Relaxed structures from a DFT study of these cases:
- the reaction Zn* + F* + CH3SH(g) → Zn(SCH3)* + HF(g) at a top Zn atom (originally bonded to 4 F and 1 O) on fluorinated wurtzite ZnO(10-10), with 11.9 F per nm²
- the reaction Zn(SCH3)* + F* → Zn vacancy + ZnF(SCH3)(g) at a top Zn atom (originally bonded to 4 F and 1 O) on fluorinated wurtzite ZnO(10-10), with 11.9 F per nm²
- the reaction Zn* + 2 F* → Zn vacancy + ZnF2(g) at a top Zn atom (originally bonded to 4 F and 1 O) on fluorinated wurtzite ZnO(10-10), with 11.9 F per nm²
- the reaction Zn* + 2 F* + CH3SH(g) → Zn vacancy + ZnF(SCH3)(g) + HF(g) at a top Zn atom (originally bonded to 4 F and 1 O) on fluorinated wurtzite ZnO(10-10), with 11.9 F per nm²
- a top Zn atom (originally bonded to 4 F and 1 O) carrying 1 SCH3 (the surface has 1 F fewer) on fluorinated wurtzite ZnO(10-10), with 11.9 F per nm²

They can include metastable forms and reference structures, such as a clean host or a free molecule. Learned potentials proposed many of the starting structures, and made any amorphous part.

A slab (1 C, 31 F, 3 H, 48 O, 1 S and 64 Zn atoms), relaxed in r2SCAN+rVV10 with the first 72 atoms held:
148
Lattice="12.232 0 0 -5.4269 10.9622 0 0 0 32.5" pbc="T T F"
F 7.604 2.604 6
F 3.189 5.344 6
F -1.225 8.085 6
F 6.592 10.825 6
F 5.708 0.108 6.566
F 1.293 2.848 6.566
F 9.11 5.589 6.566
F 4.696 8.329 6.566
Zn 0.763 1.065 7.164
Zn 8.58 3.806 7.164
Zn 4.166 6.546 7.164
Zn -0.249 9.287 7.164
Zn 6.806 1.475 7.353
Zn 2.391 4.216 7.353
Zn -2.023 6.957 7.353
Zn 5.794 9.697 7.353
O 2.419 0.333 7.753
O 10.237 3.073 7.753
O 5.822 5.814 7.753
O 1.407 8.554 7.753
F 8.484 0.379 7.923
F 4.069 3.119 7.923
F -0.345 5.86 7.923
F 7.472 8.6 7.923
O 11.643 0.29 8.563
Zn 10.093 1.431 8.645
O 7.228 3.031 8.563
Zn 5.678 4.171 8.645
O 2.813 5.771 8.563
Zn 1.264 6.912 8.645
O -1.601 8.512 8.563
Zn -3.151 9.652 8.645
Zn 3.641 1.34 8.679
Zn -0.774 4.081 8.679
Zn 7.043 6.822 8.679
Zn 2.629 9.562 8.679
F 5.519 0.695 8.988
F 1.105 3.436 8.988
F 8.922 6.176 8.988
F 4.507 8.917 8.988
Zn 12.2 0.006 10.413
Zn 7.785 2.747 10.413
Zn 3.371 5.487 10.413
Zn -1.044 8.228 10.413
O 9.46 1.704 10.505
O 5.045 4.444 10.505
O 0.63 7.185 10.505
O -3.784 9.925 10.505
O 3.331 1.725 10.573
O -1.083 4.466 10.573
O 6.734 7.206 10.573
O 2.319 9.947 10.573
Zn 6.114 0.017 10.766
Zn 1.699 2.757 10.766
Zn -2.716 5.498 10.766
Zn 5.102 8.238 10.766
Zn 9.171 0.023 11.44
Zn 10.832 2.724 11.447
Zn 4.756 2.763 11.44
Zn 0.342 5.504 11.44
Zn 6.417 5.465 11.447
Zn -4.073 8.244 11.44
Zn 2.002 8.205 11.447
Zn -2.412 10.946 11.447
O 0.27 1.677 11.48
O 6.446 1.766 11.519
O 8.087 4.417 11.48
O 2.031 4.507 11.519
O -2.384 7.247 11.519
O 3.673 7.158 11.48
O -0.742 9.898 11.48
O 5.433 9.988 11.519
O 2.483 0.296 13.343
O 8.665 0.384 13.312
Zn 0.8 1.334 13.349
O 10.297 3.027 13.34
O 4.248 3.128 13.309
Zn 8.616 4.061 13.345
O 5.883 5.772 13.34
O -0.163 5.868 13.316
Zn 4.197 6.8 13.343
O 1.468 8.51 13.345
O 7.66 8.616 13.306
Zn -0.211 9.551 13.348
Zn 6.989 1.408 13.375
Zn 2.569 4.148 13.377
Zn -1.836 6.894 13.373
Zn 5.984 9.639 13.371
Zn 7.323 6.857 14.027
Zn 2.91 9.589 14.044
Zn 3.913 1.379 14.059
Zn -0.513 4.119 14.065
O 5.553 0.342 14.214
O 1.131 3.087 14.216
O 8.957 5.821 14.191
O 4.551 8.557 14.191
O 11.678 0.339 14.336
O 7.267 3.07 14.338
O 2.841 5.816 14.334
O -1.558 8.555 14.342
Zn 9.997 1.367 14.428
Zn 5.589 4.104 14.419
Zn 1.164 6.848 14.434
Zn -3.238 9.59 14.423
F 3.305 2.045 15.838
F -1.142 4.725 15.843
F 6.761 7.514 15.819
F 2.306 10.223 15.836
Zn 1.416 2.728 16.115
Zn 9.242 5.457 16.088
Zn 4.885 8.168 16.073
Zn 0.436 10.926 16.108
Zn 0.089 0.064 16.188
Zn 7.9 2.804 16.2
Zn 3.478 5.538 16.185
Zn -0.927 8.284 16.2
O 9.431 1.638 16.281
O 5.02 4.389 16.261
O 0.631 7.147 16.298
O -3.795 9.877 16.27
F 6.278 1.74 16.884
F 1.882 4.487 16.904
F -2.555 7.229 16.864
F 5.291 9.939 16.852
O 8.013 4.475 17.038
O 3.675 7.193 17.044
O 0.227 1.706 17.073
O -0.782 9.941 17.065
Zn 9.047 0.061 17.454
Zn 4.601 2.835 17.46
Zn 8.017 8.318 17.473
Zn 6.361 5.19 17.649
Zn 0.234 5.662 17.551
Zn 2.039 7.953 17.64
Zn -2.444 10.662 17.648
Zn 10.777 2.415 17.668
F 3.495 1.484 18.272
F 6.89 6.973 18.257
F 2.492 9.721 18.284
F 9.944 1.062 18.824
F 5.399 3.971 18.817
S -1.147 4.379 18.8
F -3.386 9.433 18.822
F 1.202 6.746 18.877
H 0.83 3.202 19.627
C 0.047 3.812 20.073
H 0.476 4.694 20.542
H -0.509 3.228 20.803

A slab (1 C, 31 F, 3 H, 48 O, 1 S and 64 Zn atoms), relaxed in r2SCAN+rVV10 with the first 72 atoms held:
148
Lattice="12.232 0 0 -5.4269 10.9622 0 0 0 32.5" pbc="T T F"
F 7.604 2.604 6
F 3.189 5.344 6
F -1.225 8.085 6
F 6.592 10.825 6
F 5.708 0.108 6.566
F 1.293 2.848 6.566
F 9.11 5.589 6.566
F 4.696 8.329 6.566
Zn 0.763 1.065 7.164
Zn 8.58 3.806 7.164
Zn 4.166 6.546 7.164
Zn -0.249 9.287 7.164
Zn 6.806 1.475 7.353
Zn 2.391 4.216 7.353
Zn -2.023 6.957 7.353
Zn 5.794 9.697 7.353
O 2.419 0.333 7.753
O 10.237 3.073 7.753
O 5.822 5.814 7.753
O 1.407 8.554 7.753
F 8.484 0.379 7.923
F 4.069 3.119 7.923
F -0.345 5.86 7.923
F 7.472 8.6 7.923
O 11.643 0.29 8.563
Zn 10.093 1.431 8.645
O 7.228 3.031 8.563
Zn 5.678 4.171 8.645
O 2.813 5.771 8.563
Zn 1.264 6.912 8.645
O -1.601 8.512 8.563
Zn -3.151 9.652 8.645
Zn 3.641 1.34 8.679
Zn -0.774 4.081 8.679
Zn 7.043 6.822 8.679
Zn 2.629 9.562 8.679
F 5.519 0.695 8.988
F 1.105 3.436 8.988
F 8.922 6.176 8.988
F 4.507 8.917 8.988
Zn 12.2 0.006 10.413
Zn 7.785 2.747 10.413
Zn 3.371 5.487 10.413
Zn -1.044 8.228 10.413
O 9.46 1.704 10.505
O 5.045 4.444 10.505
O 0.63 7.185 10.505
O -3.784 9.925 10.505
O 3.331 1.725 10.573
O -1.083 4.466 10.573
O 6.734 7.206 10.573
O 2.319 9.947 10.573
Zn 6.114 0.017 10.766
Zn 1.699 2.757 10.766
Zn -2.716 5.498 10.766
Zn 5.102 8.238 10.766
Zn 9.171 0.023 11.44
Zn 10.832 2.724 11.447
Zn 4.756 2.763 11.44
Zn 0.342 5.504 11.44
Zn 6.417 5.465 11.447
Zn -4.073 8.244 11.44
Zn 2.002 8.205 11.447
Zn -2.412 10.946 11.447
O 0.27 1.677 11.48
O 6.446 1.766 11.519
O 8.087 4.417 11.48
O 2.031 4.507 11.519
O -2.384 7.247 11.519
O 3.673 7.158 11.48
O -0.742 9.898 11.48
O 5.433 9.988 11.519
O 2.484 0.296 13.345
O 8.664 0.388 13.312
O 10.296 3.026 13.34
O 4.25 3.13 13.308
Zn 8.616 4.061 13.344
O 5.889 5.776 13.342
O -0.166 5.866 13.312
Zn 4.203 6.802 13.342
O 1.465 8.511 13.341
O 7.66 8.609 13.312
Zn -0.214 9.552 13.348
Zn 0.8 1.333 13.35
Zn 6.987 1.409 13.376
Zn 2.571 4.15 13.375
Zn -1.838 6.893 13.373
Zn 5.986 9.636 13.37
Zn 7.33 6.852 14.046
Zn 2.906 9.591 14.036
Zn 3.909 1.384 14.065
Zn -0.508 4.114 14.06
O 5.549 0.344 14.214
O 1.137 3.086 14.21
O 8.964 5.815 14.205
O 4.548 8.56 14.19
O 11.679 0.335 14.333
O 7.261 3.075 14.336
O 2.847 5.818 14.331
O -1.562 8.554 14.341
Zn 10.001 1.368 14.431
Zn 5.584 4.109 14.418
Zn 1.165 6.843 14.424
Zn -3.239 9.591 14.425
F 3.301 2.071 15.838
F 6.74 7.506 15.837
F 2.298 10.206 15.83
F -1.103 4.706 15.851
Zn 1.41 2.749 16.118
Zn 9.29 5.423 16.093
Zn 4.863 8.185 16.075
Zn 0.432 10.925 16.106
Zn 0.088 0.073 16.191
Zn 7.895 2.803 16.193
Zn 3.47 5.556 16.188
Zn -0.923 8.274 16.193
O 9.424 1.641 16.279
O 5.015 4.404 16.261
O 0.635 7.141 16.281
O -3.801 9.877 16.275
F 6.272 1.742 16.871
F 1.877 4.509 16.907
F -2.539 7.207 16.879
F 5.285 9.949 16.859
O 0.189 1.734 17.038
O 8.031 4.469 17.042
O 3.654 7.211 17.053
O -0.779 9.928 17.06
Zn 9.033 0.075 17.449
Zn 4.599 2.837 17.461
Zn 8.023 8.308 17.459
Zn 6.361 5.188 17.619
Zn 0.247 5.698 17.585
Zn 2.02 7.998 17.628
Zn 10.755 2.422 17.706
Zn -2.435 10.645 17.659
F 3.516 1.464 18.262
F 6.949 6.936 18.275
F 2.473 9.758 18.287
F 9.88 1.088 18.838
F 5.436 3.955 18.806
F -3.367 9.4 18.822
S -0.858 4.25 18.917
F 1.063 6.927 18.887
H 9.171 5.305 18.969
C -2.245 5.17 19.673
H -1.86 6.128 20.017
H 9.648 4.584 20.524

A slab (1 C, 31 F, 3 H, 48 O, 1 S and 64 Zn atoms), relaxed in r2SCAN+rVV10 with the first 72 atoms held:
148
Lattice="12.232 0 0 -5.4269 10.9622 0 0 0 32.5" pbc="T T F"
F 7.604 2.604 6
F 3.189 5.344 6
F -1.225 8.085 6
F 6.592 10.825 6
F 5.708 0.108 6.566
F 1.293 2.848 6.566
F 9.11 5.589 6.566
F 4.696 8.329 6.566
Zn 0.763 1.065 7.164
Zn 8.58 3.806 7.164
Zn 4.166 6.546 7.164
Zn -0.249 9.287 7.164
Zn 6.806 1.475 7.353
Zn 2.391 4.216 7.353
Zn -2.023 6.957 7.353
Zn 5.794 9.697 7.353
O 2.419 0.333 7.753
O 10.237 3.073 7.753
O 5.822 5.814 7.753
O 1.407 8.554 7.753
F 8.484 0.379 7.923
F 4.069 3.119 7.923
F -0.345 5.86 7.923
F 7.472 8.6 7.923
O 11.643 0.29 8.563
Zn 10.093 1.431 8.645
O 7.228 3.031 8.563
Zn 5.678 4.171 8.645
O 2.813 5.771 8.563
Zn 1.264 6.912 8.645
O -1.601 8.512 8.563
Zn -3.151 9.652 8.645
Zn 3.641 1.34 8.679
Zn -0.774 4.081 8.679
Zn 7.043 6.822 8.679
Zn 2.629 9.562 8.679
F 5.519 0.695 8.988
F 1.105 3.436 8.988
F 8.922 6.176 8.988
F 4.507 8.917 8.988
Zn 12.2 0.006 10.413
Zn 7.785 2.747 10.413
Zn 3.371 5.487 10.413
Zn -1.044 8.228 10.413
O 9.46 1.704 10.505
O 5.045 4.444 10.505
O 0.63 7.185 10.505
O -3.784 9.925 10.505
O 3.331 1.725 10.573
O -1.083 4.466 10.573
O 6.734 7.206 10.573
O 2.319 9.947 10.573
Zn 6.114 0.017 10.766
Zn 1.699 2.757 10.766
Zn -2.716 5.498 10.766
Zn 5.102 8.238 10.766
Zn 9.171 0.023 11.44
Zn 10.832 2.724 11.447
Zn 4.756 2.763 11.44
Zn 0.342 5.504 11.44
Zn 6.417 5.465 11.447
Zn -4.073 8.244 11.44
Zn 2.002 8.205 11.447
Zn -2.412 10.946 11.447
O 0.27 1.677 11.48
O 6.446 1.766 11.519
O 8.087 4.417 11.48
O 2.031 4.507 11.519
O -2.384 7.247 11.519
O 3.673 7.158 11.48
O -0.742 9.898 11.48
O 5.433 9.988 11.519
O 2.483 0.296 13.342
O 8.665 0.383 13.312
Zn 0.8 1.333 13.349
O 10.296 3.026 13.34
O 4.249 3.129 13.309
Zn 8.616 4.062 13.345
O 5.882 5.772 13.34
O -0.162 5.868 13.315
Zn 4.196 6.8 13.344
O 1.469 8.511 13.345
O 7.659 8.616 13.306
Zn -0.211 9.551 13.347
Zn 6.989 1.407 13.375
Zn 2.569 4.149 13.377
Zn -1.836 6.894 13.373
Zn 5.984 9.64 13.371
Zn 7.322 6.857 14.028
Zn 2.91 9.59 14.045
Zn 3.914 1.38 14.059
Zn -0.513 4.119 14.063
O 5.553 0.341 14.215
O 1.132 3.087 14.215
O 8.957 5.822 14.19
O 4.551 8.557 14.191
O 11.678 0.34 14.336
O 7.267 3.069 14.337
O 2.84 5.817 14.335
O -1.557 8.554 14.342
Zn 9.997 1.367 14.428
Zn 5.59 4.103 14.42
Zn 1.163 6.848 14.435
Zn -3.237 9.589 14.422
F 3.304 2.043 15.838
F -1.144 4.726 15.84
F 6.759 7.511 15.821
F 2.307 10.224 15.837
Zn 1.416 2.73 16.115
Zn 9.243 5.459 16.089
Zn 4.883 8.167 16.073
Zn 0.436 10.927 16.108
Zn 0.091 0.064 16.188
Zn 7.902 2.804 16.199
Zn 3.476 5.537 16.186
Zn -0.926 8.284 16.2
O 9.431 1.637 16.281
O 5.018 4.388 16.262
O 0.632 7.146 16.299
O -3.794 9.877 16.268
F 6.28 1.739 16.884
F 1.879 4.489 16.906
F -2.555 7.233 16.863
F 5.293 9.937 16.851
O 8.008 4.477 17.029
O 3.677 7.19 17.048
O 0.228 1.707 17.073
O -0.782 9.941 17.066
Zn 9.049 0.06 17.454
Zn 4.605 2.834 17.46
Zn 8.016 8.32 17.473
Zn 6.36 5.192 17.646
Zn 0.232 5.663 17.555
Zn 2.041 7.951 17.641
Zn -2.444 10.665 17.647
Zn 10.78 2.415 17.668
F 3.502 1.483 18.275
F 6.9 6.97 18.261
F 2.496 9.718 18.285
F 9.954 1.056 18.823
F 5.409 3.966 18.816
S -1.175 4.391 18.786
F -3.394 9.443 18.822
F 1.196 6.749 18.879
H 0.778 3.238 19.697
C -0.026 3.844 20.108
H 0.377 4.735 20.584
H -0.605 3.263 20.821

A slab (1 C, 31 F, 3 H, 48 O, 1 S and 64 Zn atoms), relaxed in r2SCAN+rVV10 with the first 72 atoms held:
148
Lattice="12.232 0 0 -5.4269 10.9622 0 0 0 32.5" pbc="T T F"
F 7.604 2.604 6
F 3.189 5.344 6
F -1.225 8.085 6
F 6.592 10.825 6
F 5.708 0.108 6.566
F 1.293 2.848 6.566
F 9.11 5.589 6.566
F 4.696 8.329 6.566
Zn 0.763 1.065 7.164
Zn 8.58 3.806 7.164
Zn 4.166 6.546 7.164
Zn -0.249 9.287 7.164
Zn 6.806 1.475 7.353
Zn 2.391 4.216 7.353
Zn -2.023 6.957 7.353
Zn 5.794 9.697 7.353
O 2.419 0.333 7.753
O 10.237 3.073 7.753
O 5.822 5.814 7.753
O 1.407 8.554 7.753
F 8.484 0.379 7.923
F 4.069 3.119 7.923
F -0.345 5.86 7.923
F 7.472 8.6 7.923
O 11.643 0.29 8.563
Zn 10.093 1.431 8.645
O 7.228 3.031 8.563
Zn 5.678 4.171 8.645
O 2.813 5.771 8.563
Zn 1.264 6.912 8.645
O -1.601 8.512 8.563
Zn -3.151 9.652 8.645
Zn 3.641 1.34 8.679
Zn -0.774 4.081 8.679
Zn 7.043 6.822 8.679
Zn 2.629 9.562 8.679
F 5.519 0.695 8.988
F 1.105 3.436 8.988
F 8.922 6.176 8.988
F 4.507 8.917 8.988
Zn 12.2 0.006 10.413
Zn 7.785 2.747 10.413
Zn 3.371 5.487 10.413
Zn -1.044 8.228 10.413
O 9.46 1.704 10.505
O 5.045 4.444 10.505
O 0.63 7.185 10.505
O -3.784 9.925 10.505
O 3.331 1.725 10.573
O -1.083 4.466 10.573
O 6.734 7.206 10.573
O 2.319 9.947 10.573
Zn 6.114 0.017 10.766
Zn 1.699 2.757 10.766
Zn -2.716 5.498 10.766
Zn 5.102 8.238 10.766
Zn 9.171 0.023 11.44
Zn 10.832 2.724 11.447
Zn 4.756 2.763 11.44
Zn 0.342 5.504 11.44
Zn 6.417 5.465 11.447
Zn -4.073 8.244 11.44
Zn 2.002 8.205 11.447
Zn -2.412 10.946 11.447
O 0.27 1.677 11.48
O 6.446 1.766 11.519
O 8.087 4.417 11.48
O 2.031 4.507 11.519
O -2.384 7.247 11.519
O 3.673 7.158 11.48
O -0.742 9.898 11.48
O 5.433 9.988 11.519
O 2.48 0.292 13.343
O 8.663 0.39 13.305
Zn 0.798 1.327 13.346
O 10.301 3.041 13.343
O 4.247 3.126 13.308
O 5.887 5.777 13.343
O -0.16 5.877 13.303
Zn 4.201 6.806 13.345
O 1.469 8.516 13.339
O 7.654 8.605 13.312
Zn -0.215 9.547 13.348
Zn 6.982 1.406 13.375
Zn 8.613 4.072 13.35
Zn 2.572 4.15 13.374
Zn -1.84 6.89 13.377
Zn 5.977 9.627 13.374
Zn -0.497 4.128 14.044
Zn 2.902 9.598 14.045
Zn 3.913 1.376 14.055
Zn 7.326 6.851 14.06
O 5.549 0.338 14.216
O 1.134 3.082 14.209
O 8.964 5.818 14.223
O 4.539 8.56 14.211
O 11.675 0.334 14.332
O 7.257 3.074 14.329
O 2.846 5.816 14.332
O -1.564 8.554 14.343
Zn 9.997 1.369 14.412
Zn 5.58 4.11 14.419
Zn 1.167 6.854 14.437
Zn -3.242 9.585 14.421
F 3.306 2.037 15.836
F -1.055 4.831 15.825
F 6.721 7.521 15.839
F 2.314 10.284 15.819
Zn 1.422 2.711 16.103
Zn 9.286 5.435 16.125
Zn 4.833 8.18 16.102
Zn 0.435 10.918 16.112
Zn 0.073 0.058 16.184
Zn 7.89 2.802 16.184
Zn 3.453 5.542 16.187
Zn -0.892 8.268 16.186
O 9.436 1.655 16.26
O 5.005 4.397 16.261
O 0.644 7.129 16.287
O -3.807 9.873 16.27
F 6.275 1.74 16.881
F 1.842 4.478 16.898
F -2.525 7.214 16.898
F 5.272 9.953 16.871
O 8.018 4.466 17.033
O 0.235 1.701 17.073
O 3.647 7.18 17.084
O -0.791 9.93 17.06
Zn 9.026 0.093 17.447
Zn 4.605 2.837 17.462
Zn 0.157 5.576 17.526
Zn 8.028 8.306 17.462
Zn 10.789 2.4 17.65
Zn 6.364 5.189 17.635
Zn -2.455 10.668 17.623
Zn 2.023 7.87 17.796
F -1.067 4.196 18.22
F 3.521 1.467 18.266
F 6.934 6.951 18.272
F 2.504 9.725 18.256
F 9.856 1.174 18.822
F 5.409 3.973 18.813
F -3.349 9.409 18.816
H -0.806 8.427 19.038
S 0.908 6.697 19.403
C -0.52 7.764 19.851
H -1.354 7.123 20.127
H -0.215 8.36 20.708

A molecule (1 C, 1 F, 3 H, 1 S and 1 Zn atoms), relaxed in r2SCAN+rVV10:
7
pbc="F F F"
Zn -1.3 0.527 -1.309
F -2.063 1.897 -2.04
S -0.395 -1.165 -0.442
C 0.76 -0.405 0.761
H 1.256 -1.239 1.254
H 0.232 0.179 1.51
H 1.511 0.205 0.265
